Relaxed structures: Immm V3B4(001) on Pm-3m BaZrO3(100)

2 cells of V3B4(001) on 1 of BaZrO3(100), with [1-10] along [010]; the film is strained by +0.0% and −1.8% in the plane and +0.5% along its normal. The learned potential PET-MAD placed the film on the substrate, for up to three pairs of terminations. DFT then relaxed up to 6 Å on each side of the interface, with the rest of the substrate held and the rest of the film rigid, and the same atoms of each slab alone.

The interface (16 B, 5 Ba, 15 O, 12 V and 5 Zr atoms), relaxed in r2SCAN+rVV10:
53
Lattice="4.1947 0 0 0 4.1947 0 0 0 46.08" pbc="T T F"
O 2.089 2.092 6.935
Ba 0.007 0.002 7.085
Zr 2.098 2.097 8.976
O 4.193 2.091 9.002
O 2.095 4.192 9.002
O 2.097 2.096 11.127
Ba 0 4.194 11.15
O 2.097 0 13.217
O 0 2.097 13.217
Zr 2.097 2.097 13.217
Ba 0 0 15.314
O 2.097 2.097 15.314
O 2.097 0 17.411
O 0 2.097 17.411
Zr 2.097 2.097 17.411
Ba 0 0 19.509
O 2.097 2.097 19.509
O 2.099 0 21.608
O 0.001 2.098 21.608
Zr 2.097 2.097 21.606
O 2.099 2.098 23.69
Ba 4.194 4.194 23.698
O 2.099 0 25.795
O 0.001 2.098 25.795
Zr 2.099 2.098 25.804
V 2.099 0 27.769
V 0.001 2.098 27.769
B 2.099 2.098 28.338
B 0.002 0 28.445
B 1.06 1.059 29.343
B 3.138 3.137 29.343
V 3.138 1.059 30.234
V 1.06 3.136 30.234
B 1.052 1.051 31.081
B 3.146 3.145 31.081
B 0.002 0 32.007
B 2.099 2.098 32.024
V 2.099 0 32.695
V 0.002 2.098 32.695
V 0.001 0.001 34.331
V 2.098 2.098 34.331
B 2.099 0 35.016
B 0.001 2.098 35.016
B 3.147 1.048 35.948
B 1.05 3.146 35.948
V 1.05 1.049 36.781
V 3.148 3.146 36.781
B 3.148 1.048 37.681
B 1.05 3.146 37.681
B 0.003 2.097 38.647
B 2.1 4.194 38.647
V 0.003 0.001 39.183
V 2.1 2.099 39.183

The strained slab of Immm V3B4(001) alone (16 B and 12 V atoms), relaxed in r2SCAN+rVV10:
28
Lattice="4.1947 0 0 0 4.1947 0 0 0 25.6" pbc="T T F"
V 2.101 0.002 7.086
V 0.004 2.099 7.086
B 0.004 0.002 7.694
B 2.101 2.099 7.694
B 1.053 1.051 8.616
B 3.15 3.148 8.616
V 3.15 1.051 9.516
V 1.053 3.148 9.516
B 1.053 1.051 10.364
B 3.15 3.148 10.364
B 0.004 0.002 11.298
B 2.101 2.1 11.298
V 2.101 0.002 11.979
V 0.004 2.1 11.979
V 0.003 0.003 13.616
V 2.101 2.1 13.616
B 2.101 0.002 14.301
B 0.004 2.1 14.301
B 3.149 1.05 15.233
B 1.052 3.148 15.233
V 1.052 1.051 16.065
V 3.15 3.148 16.065
B 3.15 1.05 16.966
B 1.053 3.148 16.966
B 2.103 0.001 17.931
B 0.005 2.099 17.931
V 0.005 0.003 18.468
V 2.102 2.1 18.468
